Relaxed structures from a DFT study of interstitial H in amorphous In-Ga-Zn oxide (In:Ga:Zn = 2:3:1)

They can include metastable forms and reference structures, such as a clean host or a free molecule. Learned potentials proposed many of the starting structures, and made any amorphous part.

A periodic cell (Ga36HIn24O102Zn12, charge -1), relaxed in r2SCAN:
175
Lattice="13.0269 0 0 0 13.0269 0 0 0 13.0269" pbc="T T T"
O 9.49 1.746 0.015
O 0.767 0.573 0.069
O 6.512 6.305 0.114
Ga 9.558 8.798 0.19
Ga 3.841 9.738 0.193
O 11.25 9.668 0.456
Ga 9.913 0.066 0.557
O 3.175 8.021 0.57
O 5.515 10.645 0.557
O 3.25 0.201 0.722
Ga 1.894 11.96 0.853
O 8.429 12.089 0.924
In 4.357 3.954 1.103
Ga 4.825 12.358 1.08
O 6.021 2.572 1.207
Zn 6.779 9.209 1.236
In 9.959 3.383 1.292
O 0.593 6.351 1.335
O 12.031 2.891 1.426
O 2.487 3.092 1.384
Ga 12.626 4.75 1.398
O 3.338 10.939 1.807
In 12.695 0.916 1.881
Ga 6.622 6.224 1.95
O 9.367 8.174 1.914
O 0.409 11.783 1.971
O 10.738 0.326 2.218
O 10.846 5.145 2.159
Zn 3.886 7.38 2.216
In 12.322 10.036 2.287
O 5.888 7.895 2.389
O 6.011 12.985 2.411
O 8.207 5.532 2.496
Ga 7.546 11.891 2.544
O 5.376 4.997 2.649
Ga 6.685 1.733 2.703
O 8.546 2.478 2.688
Ga 9.762 6.554 2.799
Ga 1.764 3.031 3.047
O 2.918 5.911 2.988
O 0.92 8.974 2.962
O 7.448 10.081 2.972
O 0.517 4.368 3.164
In 1.069 6.86 3.34
O 1.064 1.341 3.352
In 2.637 10.22 3.583
O 10.704 10.311 3.583
Ga 9.091 9.341 3.704
O 3.642 8.421 3.855
O 8.136 12.873 3.929
In 9.786 1.127 4.022
Ga 4.101 4.991 4.028
O 12.146 6.548 3.952
Zn 5.622 9.223 4.044
In 7.945 4.064 4.089
O 6.18 2.713 4.184
O 3.197 3.364 4.241
In 11.796 4.489 4.286
O 9.548 7.633 4.338
O 11.271 2.449 4.636
O 4.66 10.835 4.56
O 9.805 4.854 4.875
O 1.596 11.217 4.982
In 1.109 0.187 5.117
Zn 11.513 7.823 5.111
O 3.315 0.485 5.217
O 7.184 5.575 5.238
Zn 11.214 11.032 5.344
O 8.533 2.383 5.52
O 1.66 7.064 5.495
O 8.51 10.047 5.461
O 4.356 5.849 5.633
Ga 3.446 7.671 5.566
Ga 4.61 12.29 5.617
Ga 3.167 2.235 5.704
O 9.961 12.821 5.786
Zn 9.008 6.373 5.94
O 5.329 8.266 5.9
O 12.333 9.359 5.861
In 8.011 12.072 5.966
O 12.467 12.461 6.048
O 6.188 0.111 6.059
O 1.379 2.027 6.179
In 6.586 2.148 6.192
Ga 6.221 6.635 6.324
In 10.216 3.232 6.392
O 12.173 4.406 6.587
In 1.079 10.033 6.634
O 2.983 9.16 6.672
O 10.669 7.218 6.78
O 4.537 2.69 6.868
H 10.536 10.639 6.905
O 1.991 4.531 7.017
O 7.749 7.471 7.043
Ga 0.564 3.355 7.148
Ga 7.917 9.246 7.056
Ga 11.167 0.126 7.162
Ga 1.475 6.307 7.157
Ga 4.731 9.684 7.169
O 6.493 10.407 7.228
O 4.238 11.592 7.386
In 4.032 4.812 7.61
O 11.056 1.852 7.72
O 9.438 4.705 7.733
In 11.008 9.045 7.742
O 5.888 5.722 7.921
O 3.102 6.711 7.986
O 1.274 11.66 7.979
O 8.134 12.576 8.123
O 7.091 2.754 8.167
In 11.273 5.807 8.183
O 0.2 6.757 8.349
O 9.04 9.543 8.527
Zn 6.166 11.861 8.548
O 12.857 9.549 8.618
Ga 2.948 12.128 8.593
O 2.901 0.978 8.678
Ga 4.533 1.929 8.69
O 11.21 12.144 8.768
O 0.419 2.894 8.914
Ga 8.217 4.033 8.914
O 4.81 8.876 8.88
O 5.61 0.599 9.211
Ga 12.904 11.529 9.219
O 4.138 3.588 9.311
Zn 11.177 2.583 9.491
Ga 3.528 7.677 9.479
In 9.284 11.438 9.526
In 7.626 1.138 9.566
Ga 6.357 6.383 9.566
O 10.926 7.527 9.557
Ga 1.473 1.588 9.662
Ga 0.179 8.032 9.733
O 9.22 2.698 9.886
O 11.491 4.713 9.948
O 0.462 0.129 10.153
O 7.617 5.202 10.201
O 7.171 7.915 10.192
Zn 9.16 8.347 10.22
O 2.035 8.521 10.189
O 6.692 10.884 10.237
O 3.183 11.309 10.15
O 4.616 6.381 10.373
Ga 5.908 9.27 10.37
O 1.686 5.435 10.938
Ga 1.938 10.275 10.898
O 0.067 10.694 10.934
O 8.551 12.8 10.941
In 0.179 3.921 11.004
O 10.094 10.08 10.955
In 3.448 4.338 11.088
O 11.897 2.21 11.232
O 1.873 2.575 11.184
O 7.08 2.362 11.303
In 11.257 6.303 11.431
O 12.939 7.606 11.509
Ga 12.564 0.606 11.709
Ga 8.825 2.799 11.703
O 4.708 8.869 11.703
Ga 11.529 10.622 11.933
Zn 8.067 5.862 12.101
O 9.532 7.3 12.055
In 7.266 11.578 12.17
O 4.3 2.782 12.273
Zn 4.839 6.994 12.361
O 11.271 12.441 12.414
Ga 5.858 1.826 12.519
O 5.811 0.024 12.616
O 9.186 4.358 12.587
O 12.295 4.92 12.594
In 1.607 6.726 12.628
O 2.22 10.532 12.662
O 7.946 9.579 12.807
Zn 2.497 1.779 12.907
O 3.649 5.483 12.877

A periodic cell (Ga36HIn24O102Zn12, charge -1), relaxed in HSE06:
175
Lattice="13.0269 0 0 0 13.0269 0 0 0 13.0269" pbc="T T T"
O 9.498 1.743 0.016
O 0.761 0.584 0.079
O 6.527 6.329 0.127
Ga 9.559 8.79 0.191
Ga 3.832 9.72 0.193
O 11.249 9.669 0.443
Ga 9.927 0.074 0.568
O 3.168 7.997 0.562
O 5.492 10.633 0.573
O 3.255 0.165 0.718
Ga 1.901 11.933 0.861
O 8.439 12.104 0.911
In 4.365 3.933 1.097
Ga 4.84 12.35 1.073
O 6.021 2.565 1.2
Zn 6.783 9.228 1.246
In 9.953 3.381 1.292
O 0.59 6.337 1.338
O 12.011 2.893 1.42
O 2.515 3.068 1.405
Ga 12.6 4.753 1.405
O 3.307 10.904 1.811
In 12.697 0.926 1.878
O 9.374 8.167 1.907
O 0.396 11.777 1.945
Ga 6.605 6.229 1.959
O 10.75 0.339 2.224
O 10.828 5.148 2.171
Zn 3.879 7.381 2.224
In 12.32 10.04 2.266
O 5.883 7.904 2.4
O 6.029 12.992 2.397
O 8.182 5.544 2.527
Ga 7.566 11.905 2.534
O 5.337 5.014 2.635
Ga 6.692 1.743 2.702
O 8.549 2.494 2.692
Ga 9.74 6.555 2.798
Ga 1.76 3.027 3.05
O 2.893 5.929 3.009
O 0.897 8.974 2.961
O 7.483 10.1 2.958
O 0.495 4.341 3.152
In 1.058 6.872 3.338
O 1.051 1.339 3.355
In 2.622 10.213 3.588
O 10.724 10.303 3.578
Ga 9.101 9.357 3.708
O 3.622 8.426 3.864
O 8.153 12.886 3.917
In 9.788 1.143 4.023
Ga 4.076 4.997 4.028
O 12.17 6.531 3.979
In 7.956 4.068 4.109
Zn 5.59 9.216 4.056
O 6.198 2.714 4.188
O 3.188 3.367 4.247
In 11.796 4.492 4.296
O 9.564 7.648 4.329
O 4.652 10.843 4.55
O 11.252 2.468 4.639
O 9.809 4.86 4.888
O 1.594 11.222 4.977
In 1.125 0.192 5.114
Zn 11.523 7.821 5.118
O 3.323 0.487 5.228
O 7.186 5.569 5.251
Zn 11.25 11.036 5.335
O 8.533 2.397 5.525
O 1.661 7.057 5.503
O 8.495 10.068 5.46
O 4.351 5.845 5.632
Ga 3.439 7.666 5.572
Ga 4.616 12.286 5.62
Ga 3.173 2.238 5.706
O 9.965 12.837 5.78
Zn 9.011 6.394 5.929
O 5.312 8.259 5.906
O 12.355 9.36 5.869
O 6.201 0.109 6.037
In 8.028 12.088 5.952
O 12.47 12.491 6.022
O 1.389 2.028 6.179
In 6.593 2.141 6.193
Ga 6.221 6.637 6.323
In 10.215 3.24 6.395
O 12.182 4.399 6.59
In 1.09 10.041 6.63
O 2.977 9.16 6.673
O 10.677 7.224 6.79
O 4.542 2.689 6.872
H 10.522 10.623 6.886
O 1.998 4.528 7.032
O 7.746 7.491 7.016
Ga 11.176 0.142 7.144
Ga 7.916 9.263 7.056
Ga 0.573 3.353 7.152
Ga 1.48 6.301 7.159
Ga 4.722 9.678 7.182
O 6.477 10.395 7.239
O 4.229 11.591 7.383
In 4.034 4.817 7.615
O 11.045 1.858 7.718
In 11.018 9.048 7.735
O 9.466 4.694 7.756
O 5.878 5.738 7.92
O 3.101 6.704 7.991
O 1.267 11.654 7.975
O 8.132 12.569 8.111
O 7.122 2.752 8.154
In 11.284 5.81 8.184
O 0.205 6.752 8.348
O 9.051 9.553 8.516
O 12.849 9.548 8.62
Zn 6.176 11.853 8.559
Ga 2.94 12.13 8.587
O 2.893 0.976 8.694
Ga 4.517 1.93 8.688
O 11.219 12.142 8.738
O 0.421 2.889 8.912
Ga 8.231 4.03 8.922
O 4.796 8.88 8.891
O 5.619 0.614 9.182
Ga 12.902 11.527 9.216
O 4.131 3.591 9.312
Zn 11.173 2.602 9.489
Ga 3.526 7.673 9.478
In 9.305 11.45 9.496
In 7.626 1.141 9.551
Ga 6.353 6.382 9.568
O 10.939 7.527 9.557
Ga 1.46 1.587 9.671
Ga 0.183 8.031 9.723
O 9.216 2.698 9.903
O 11.511 4.728 9.951
O 3.155 11.315 10.143
O 0.454 0.126 10.155
O 7.61 5.2 10.196
O 7.168 7.917 10.177
Zn 9.169 8.36 10.213
O 2.034 8.526 10.171
O 6.665 10.88 10.256
O 4.616 6.385 10.369
Ga 5.9 9.262 10.378
O 10.098 10.103 10.933
Ga 1.931 10.269 10.895
O 0.061 10.694 10.929
O 8.544 12.791 10.9
In 0.169 3.918 11.023
O 1.685 5.408 10.985
In 3.437 4.308 11.096
O 11.912 2.207 11.222
O 1.864 2.571 11.19
O 7.077 2.335 11.302
In 11.279 6.322 11.421
O 12.961 7.596 11.501
Ga 12.57 0.608 11.715
Ga 8.809 2.787 11.714
O 4.713 8.857 11.715
Ga 11.522 10.633 11.926
O 9.55 7.302 12.047
Zn 8.073 5.863 12.104
In 7.29 11.582 12.155
O 4.296 2.754 12.272
Zn 4.843 6.974 12.355
O 11.275 12.447 12.416
Ga 5.856 1.809 12.517
O 5.829 0.009 12.618
O 9.145 4.337 12.613
O 12.273 4.927 12.598
In 1.604 6.711 12.643
O 2.223 10.521 12.654
O 7.96 9.596 12.814
Zn 2.499 1.761 12.92
O 3.674 5.45 12.87

A periodic cell (Ga36HIn24O102Zn12, charge -1), relaxed in r2SCAN:
175
Lattice="13.0269 0 0 0 13.0269 0 0 0 13.0269" pbc="T T T"
O 9.448 1.76 0.036
O 6.495 6.281 0.08
Ga 9.552 8.808 0.225
O 3.284 0.146 0.499
Ga 9.902 0.078 0.52
O 3.318 7.934 0.471
O 11.192 9.705 0.529
O 5.438 10.553 0.691
Ga 2.033 11.885 0.915
O 8.471 12.04 0.952
In 4.286 3.886 1.079
O 5.96 2.533 1.188
Zn 6.811 9.142 1.24
Ga 4.796 12.314 1.181
In 9.923 3.398 1.318
O 11.975 2.963 1.443
O 2.42 3.054 1.391
Ga 12.596 4.809 1.431
O 0.553 6.445 1.385
O 0.317 11.782 1.455
In 12.731 0.977 1.792
Ga 6.539 6.16 1.914
O 9.095 8.093 1.871
O 3.337 11.273 2.145
O 10.751 0.367 2.171
O 10.803 5.206 2.172
Zn 3.844 7.474 2.24
O 5.883 7.846 2.387
In 12.384 10.205 2.397
O 8.105 5.405 2.463
O 6.06 12.961 2.486
O 5.258 4.982 2.608
Ga 7.587 11.868 2.574
Ga 6.64 1.746 2.682
O 8.52 2.42 2.693
Ga 9.602 6.501 2.755
O 2.844 6.047 3.043
O 7.374 10.055 3.038
Ga 1.686 3.001 3.064
O 0.957 9.131 3.139
O 0.477 4.391 3.172
H 11.509 12.41 3.273
O 0.973 1.322 3.385
In 1.006 7 3.391
O 10.748 9.67 3.61
Ga 8.96 9.178 3.68
O 3.65 8.542 3.858
In 2.658 10.393 3.85
O 12.146 11.949 3.868
In 9.793 1.138 4.029
Ga 3.998 5.02 4.003
Zn 5.617 9.207 4.012
O 8.364 12.665 3.977
In 7.934 4.014 4.104
O 12.139 6.625 4.093
O 6.176 2.704 4.178
O 3.149 3.382 4.202
In 11.792 4.548 4.338
O 9.292 7.457 4.326
O 11.305 2.408 4.663
O 9.79 4.757 4.889
O 4.73 10.732 4.938
O 3.483 0.478 5.015
Zn 11.326 8.036 5.014
In 0.496 0.234 5.223
Zn 10.94 10.96 5.156
O 1.495 11.376 5.199
O 7.167 5.387 5.397
O 8.553 2.264 5.52
O 1.622 7.201 5.55
O 8.819 10.062 5.496
Ga 3.184 2.138 5.589
O 4.321 5.876 5.602
Ga 3.451 7.709 5.558
Ga 4.703 12.397 5.67
O 5.366 8.241 5.849
O 10.18 12.645 5.858
Zn 9.026 6.265 6.005
O 6.314 0.146 6.069
O 1.418 2.036 6.115
O 12.031 9.623 6.129
In 8.123 12.093 6.053
In 6.581 2.2 6.205
Ga 6.247 6.638 6.31
In 10.216 3.154 6.414
O 12.165 4.358 6.588
O 2.994 9.227 6.635
O 10.713 7.206 6.731
In 1.031 9.998 6.691
O 4.511 2.673 6.828
O 1.986 4.585 7.004
O 7.785 7.485 7.001
Ga 8.031 9.248 7.013
Ga 4.803 9.805 6.95
Ga 11.527 0.164 7.076
Ga 0.62 3.354 7.096
O 6.633 10.448 7.142
Ga 1.488 6.349 7.166
O 4.341 11.675 7.46
In 4.04 4.822 7.557
O 9.444 4.697 7.707
O 10.858 1.738 7.795
O 5.88 5.762 7.911
In 11.109 8.885 7.934
O 3.118 6.749 7.98
O 1.282 11.626 8.031
In 11.283 5.765 8.149
O 7.105 2.794 8.158
O 8.165 12.615 8.159
O 0.2 6.749 8.373
O 9.228 9.667 8.387
Zn 6.2 11.898 8.522
O 11.309 11.905 8.544
Ga 2.966 12.109 8.607
O 2.885 0.962 8.669
Ga 4.505 1.927 8.653
O 4.876 8.966 8.738
O 12.983 9.455 8.705
O 0.361 2.861 8.839
Ga 8.223 4.063 8.913
O 5.622 0.643 9.214
O 4.155 3.605 9.26
Ga 12.949 11.486 9.288
Ga 3.655 7.749 9.415
Zn 11.141 2.588 9.467
Ga 6.398 6.406 9.542
O 10.772 7.432 9.544
In 9.399 11.518 9.504
In 7.638 1.173 9.563
Ga 1.428 1.574 9.599
Ga 0.435 7.959 9.775
O 9.188 2.745 9.914
O 11.495 4.727 9.944
O 0.362 0.159 10.122
O 7.25 7.969 10.051
O 7.638 5.233 10.207
Ga 5.99 9.315 10.213
O 6.764 10.931 10.199
O 3.167 11.363 10.211
O 4.667 6.411 10.334
Zn 9.171 8.389 10.252
O 2.182 8.531 10.252
O 1.671 5.451 10.87
O 10.168 10.097 10.911
O 8.61 12.832 10.947
In 0.163 3.921 10.979
In 3.409 4.292 11.026
Ga 1.979 10.29 10.986
O 0.123 10.705 11.024
O 1.869 2.607 11.079
O 11.825 2.272 11.215
O 7.054 2.333 11.33
In 11.27 6.325 11.407
O 12.968 7.614 11.495
O 4.843 8.833 11.557
Ga 12.509 0.674 11.691
Ga 8.79 2.815 11.725
Ga 11.555 10.629 12.006
Zn 8.089 5.88 12.111
O 9.553 7.315 12.089
O 4.266 2.723 12.237
In 7.337 11.584 12.151
Zn 4.823 6.91 12.308
O 11.237 12.47 12.359
Ga 5.812 1.748 12.506
O 9.186 4.37 12.605
O 12.402 5.004 12.597
In 1.582 6.619 12.647
O 5.875 12.974 12.722
Zn 2.466 1.777 12.844
O 3.589 5.399 12.824
O 7.939 9.594 12.789
O 2.392 10.437 12.752
O 0.712 0.863 13.013
Ga 4.011 9.603 13.021

A periodic cell (Ga36HIn24O102Zn12, charge -1), relaxed in HSE06:
175
Lattice="13.0269 0 0 0 13.0269 0 0 0 13.0269" pbc="T T T"
O 0.682 0.892 0.013
O 9.461 1.749 0.043
O 6.516 6.308 0.089
Ga 9.544 8.806 0.221
O 3.308 7.89 0.449
O 3.281 0.089 0.452
Ga 9.921 0.08 0.549
O 11.184 9.703 0.512
O 5.362 10.498 0.765
Ga 2.025 11.859 0.925
O 8.484 12.05 0.951
In 4.304 3.853 1.069
O 5.956 2.5 1.183
Zn 6.801 9.155 1.245
Ga 4.781 12.281 1.194
In 9.911 3.398 1.317
O 2.457 3.024 1.418
O 11.949 2.97 1.444
Ga 12.567 4.814 1.43
O 0.565 6.421 1.374
O 0.303 11.776 1.434
In 12.723 1.002 1.811
Ga 6.527 6.156 1.917
O 9.094 8.093 1.864
O 10.762 0.373 2.194
O 10.784 5.211 2.174
Zn 3.849 7.477 2.236
O 3.294 11.337 2.206
O 5.879 7.84 2.395
In 12.384 10.212 2.386
O 8.086 5.412 2.487
O 6.064 12.957 2.476
O 5.231 4.982 2.591
Ga 7.595 11.877 2.569
Ga 6.641 1.743 2.689
O 8.519 2.431 2.697
Ga 9.583 6.502 2.749
O 7.39 10.065 3.034
Ga 1.688 3.005 3.072
O 2.837 6.069 3.057
O 0.947 9.13 3.125
O 0.458 4.372 3.159
H 11.528 12.413 3.281
O 0.956 1.335 3.399
In 1.003 7.007 3.378
O 10.755 9.682 3.594
Ga 8.973 9.189 3.671
O 3.64 8.559 3.852
In 2.64 10.389 3.866
O 12.162 11.944 3.861
In 9.786 1.155 4.033
Ga 3.986 5.027 3.999
Zn 5.606 9.213 4.013
O 8.36 12.688 3.971
In 7.942 4.016 4.12
O 12.163 6.615 4.098
O 6.194 2.702 4.186
O 3.139 3.394 4.217
In 11.795 4.553 4.343
O 9.32 7.474 4.313
O 11.282 2.426 4.66
O 9.796 4.763 4.895
O 3.509 0.495 5.033
Zn 11.334 8.028 5.007
O 4.725 10.73 4.963
Zn 10.958 10.962 5.149
In 0.5 0.237 5.233
O 1.495 11.38 5.21
O 7.177 5.417 5.375
O 8.552 2.284 5.523
O 1.634 7.182 5.541
Ga 3.446 7.711 5.547
O 8.817 10.076 5.486
Ga 3.191 2.148 5.599
O 4.319 5.874 5.598
Ga 4.707 12.397 5.685
O 5.35 8.238 5.845
O 10.181 12.646 5.849
Zn 9.027 6.284 5.992
In 8.132 12.097 6.04
O 6.325 0.141 6.061
O 1.431 2.036 6.128
O 12.044 9.619 6.129
In 6.586 2.186 6.208
Ga 6.244 6.643 6.299
In 10.218 3.166 6.41
O 12.179 4.356 6.586
O 2.978 9.228 6.627
O 10.724 7.2 6.733
In 1.031 10.021 6.707
O 4.52 2.679 6.837
Ga 4.795 9.81 6.939
O 1.995 4.584 7.028
O 7.78 7.504 6.977
Ga 8.035 9.263 7.004
Ga 11.522 0.184 7.062
Ga 0.629 3.353 7.105
O 6.63 10.446 7.136
Ga 1.498 6.348 7.16
O 4.335 11.678 7.472
In 4.042 4.833 7.568
O 9.47 4.689 7.724
O 10.858 1.755 7.784
O 5.879 5.769 7.897
In 11.12 8.875 7.919
O 3.117 6.749 7.984
O 1.287 11.63 8.049
O 7.134 2.794 8.145
In 11.3 5.765 8.144
O 8.171 12.611 8.142
O 0.212 6.756 8.365
O 9.253 9.678 8.359
Zn 6.208 11.893 8.521
O 11.321 11.937 8.54
Ga 2.97 12.115 8.628
O 2.884 0.965 8.702
Ga 4.495 1.934 8.654
O 4.869 8.985 8.735
O 12.976 9.461 8.696
O 0.363 2.856 8.842
Ga 8.238 4.061 8.919
O 5.634 0.658 9.181
O 4.147 3.611 9.267
Ga 12.948 11.502 9.292
Ga 3.66 7.76 9.404
In 7.64 1.173 9.541
Zn 11.131 2.603 9.464
Ga 6.404 6.415 9.523
O 10.79 7.444 9.535
In 9.421 11.529 9.468
Ga 1.416 1.575 9.615
Ga 0.443 7.971 9.759
O 9.177 2.743 9.934
O 11.511 4.749 9.943
O 7.258 7.98 10.021
O 0.364 0.158 10.148
O 7.634 5.237 10.192
Zn 9.183 8.402 10.238
O 2.184 8.546 10.232
Ga 5.99 9.314 10.206
O 6.749 10.932 10.208
O 3.142 11.372 10.232
O 4.682 6.435 10.311
O 1.668 5.415 10.927
O 10.16 10.123 10.893
O 8.618 12.828 10.901
In 0.141 3.919 11.007
In 3.387 4.236 11.042
Ga 1.964 10.29 10.996
O 0.11 10.698 11.016
O 1.846 2.602 11.098
O 11.829 2.27 11.202
O 7.045 2.272 11.338
In 11.294 6.356 11.39
O 12.998 7.604 11.48
O 4.859 8.823 11.557
Ga 12.503 0.682 11.706
Ga 8.763 2.784 11.741
Ga 11.54 10.64 11.999
Zn 8.096 5.876 12.104
O 9.567 7.32 12.075
In 7.386 11.599 12.124
O 4.261 2.67 12.238
Zn 4.842 6.878 12.284
O 11.235 12.475 12.367
Ga 5.8 1.692 12.511
O 9.117 4.334 12.634
O 12.342 5.004 12.599
In 1.598 6.616 12.653
O 5.886 12.918 12.736
O 3.637 5.353 12.805
O 7.941 9.619 12.798
O 2.378 10.4 12.766
Zn 2.462 1.748 12.865
Ga 3.995 9.562 12.998

A periodic cell (Ga36In24O102Zn12), relaxed in r2SCAN:
174
Lattice="13.0269 0 0 0 13.0269 0 0 0 13.0269" pbc="T T T"
O 0.786 0.554 0.093
O 6.488 6.301 0.143
Ga 9.536 8.808 0.125
Ga 3.896 9.781 0.204
Ga 9.877 0.057 0.387
O 11.26 9.621 0.418
O 3.205 8.07 0.553
O 5.551 10.693 0.62
O 3.287 0.28 0.827
Ga 1.946 12.014 0.815
O 8.452 12.034 0.879
In 4.358 4.007 1.083
O 6.018 2.606 1.208
Ga 4.849 12.405 1.185
O 2.439 3.259 1.316
In 10.041 3.269 1.317
O 0.572 6.384 1.35
Zn 6.809 9.195 1.263
Ga 12.633 4.746 1.425
O 12.106 2.875 1.49
O 3.353 10.955 1.822
O 9.279 8.163 1.851
O 0.473 11.692 1.887
O 10.684 0.404 2.008
In 12.701 0.783 2.025
Ga 6.601 6.232 1.984
O 10.85 5.141 2.204
Zn 3.842 7.439 2.232
In 12.355 9.99 2.203
O 5.87 7.911 2.413
O 8.177 5.521 2.515
Ga 7.667 11.911 2.542
O 6.14 13.023 2.464
Ga 6.77 1.801 2.674
O 8.602 2.463 2.716
O 5.346 5.013 2.654
Ga 9.719 6.556 2.733
Ga 1.764 3.119 2.997
O 2.902 5.97 3.031
O 0.904 8.979 3.048
O 7.451 10.101 2.985
O 1.271 1.378 3.205
O 0.519 4.454 3.223
In 1.03 6.861 3.374
O 10.749 10.096 3.521
In 2.584 10.274 3.6
Ga 9.061 9.301 3.66
O 3.607 8.47 3.881
O 8.458 12.72 3.939
Ga 4.09 5.016 4.035
Zn 5.584 9.227 4.018
In 10.136 0.954 4.059
In 8.015 4.034 4.105
O 12.124 6.664 4.06
O 6.258 2.713 4.203
O 3.207 3.385 4.221
O 12.142 12.848 4.227
In 11.773 4.59 4.324
O 9.475 7.59 4.301
O 4.643 10.838 4.556
O 11.318 2.543 4.66
In 1.024 0.21 4.939
O 9.787 4.828 4.962
O 1.46 11.2 5.036
Zn 11.354 11.251 5.003
Zn 11.383 8.037 5.078
O 3.315 0.444 5.166
O 7.167 5.514 5.269
O 8.613 10.01 5.475
Ga 3.16 2.196 5.636
O 8.64 2.159 5.577
O 4.335 5.89 5.638
O 1.6 7.167 5.569
Ga 3.425 7.697 5.578
Ga 4.66 12.319 5.567
Zn 9.013 6.372 5.942
O 5.337 8.29 5.907
In 8.067 12.021 5.904
O 6.27 0.071 6.047
O 10.148 12.512 5.974
O 1.361 1.962 6.128
O 11.995 9.681 6.063
In 6.659 2.132 6.194
Ga 6.219 6.625 6.316
In 10.242 3.174 6.414
O 12.178 4.374 6.631
In 1.009 9.918 6.635
O 2.973 9.181 6.708
O 4.54 2.636 6.824
O 10.709 7.235 6.768
O 2.006 4.496 6.957
O 7.749 7.465 7.043
Ga 7.937 9.234 7.023
Ga 0.585 3.307 7.119
Ga 4.749 9.697 7.137
Ga 1.48 6.26 7.163
O 6.551 10.467 7.246
O 4.229 11.612 7.335
In 4.048 4.773 7.577
Ga 10.371 0.078 7.677
O 9.451 4.668 7.747
O 10.962 1.767 7.841
O 1.046 11.774 7.764
O 5.887 5.712 7.918
In 11.069 8.945 7.919
O 3.103 6.671 8.002
O 7.088 2.741 8.18
In 11.272 5.76 8.165
O 8.536 12.756 8.158
O 0.212 6.68 8.382
O 9.152 9.612 8.399
Ga 2.771 12.134 8.366
O 2.88 0.956 8.633
Ga 4.523 1.894 8.639
O 13.01 9.432 8.614
Zn 5.938 11.819 8.575
O 11.118 11.797 8.791
O 0.419 2.866 8.886
Ga 8.218 4.021 8.919
O 4.85 8.896 8.857
O 5.652 0.582 9.159
Ga 12.898 11.532 9.215
O 4.138 3.552 9.284
Ga 3.599 7.659 9.45
O 10.836 7.442 9.547
In 7.632 1.144 9.626
Ga 1.461 1.566 9.649
Zn 11.161 2.64 9.555
Ga 6.388 6.347 9.563
In 9.106 11.28 9.712
Ga 0.366 7.923 9.757
O 9.197 2.705 9.93
O 3.044 11.22 9.861
O 11.507 4.687 9.962
O 0.428 0.106 10.129
O 7.215 7.915 10.102
O 7.643 5.19 10.229
Zn 9.149 8.202 10.229
O 6.764 10.881 10.175
O 2.138 8.445 10.281
Ga 5.965 9.251 10.347
O 4.67 6.398 10.381
O 1.691 5.419 10.911
Ga 1.959 10.246 10.868
O 0.082 10.633 10.899
In 0.205 3.896 11.02
O 10.057 9.925 11.025
O 8.494 12.766 11.028
In 3.455 4.33 11.062
O 1.888 2.538 11.168
O 11.934 2.194 11.261
O 7.031 2.384 11.304
In 11.264 6.261 11.45
O 12.948 7.568 11.494
Ga 12.592 0.588 11.739
Ga 8.757 2.883 11.729
O 4.806 8.925 11.719
Ga 11.545 10.565 11.894
O 9.532 7.249 12.073
Zn 8.067 5.846 12.188
In 7.167 11.553 12.239
O 4.287 2.815 12.284
O 11.255 12.392 12.286
Zn 4.84 7.035 12.371
Ga 5.828 1.843 12.538
O 12.337 4.909 12.612
In 1.626 6.673 12.646
O 2.376 10.663 12.568
O 5.767 0.044 12.651
O 9.218 4.375 12.656
O 3.631 5.528 12.841
O 7.887 9.539 12.76
Zn 2.462 1.822 12.965
O 9.437 1.754 12.975
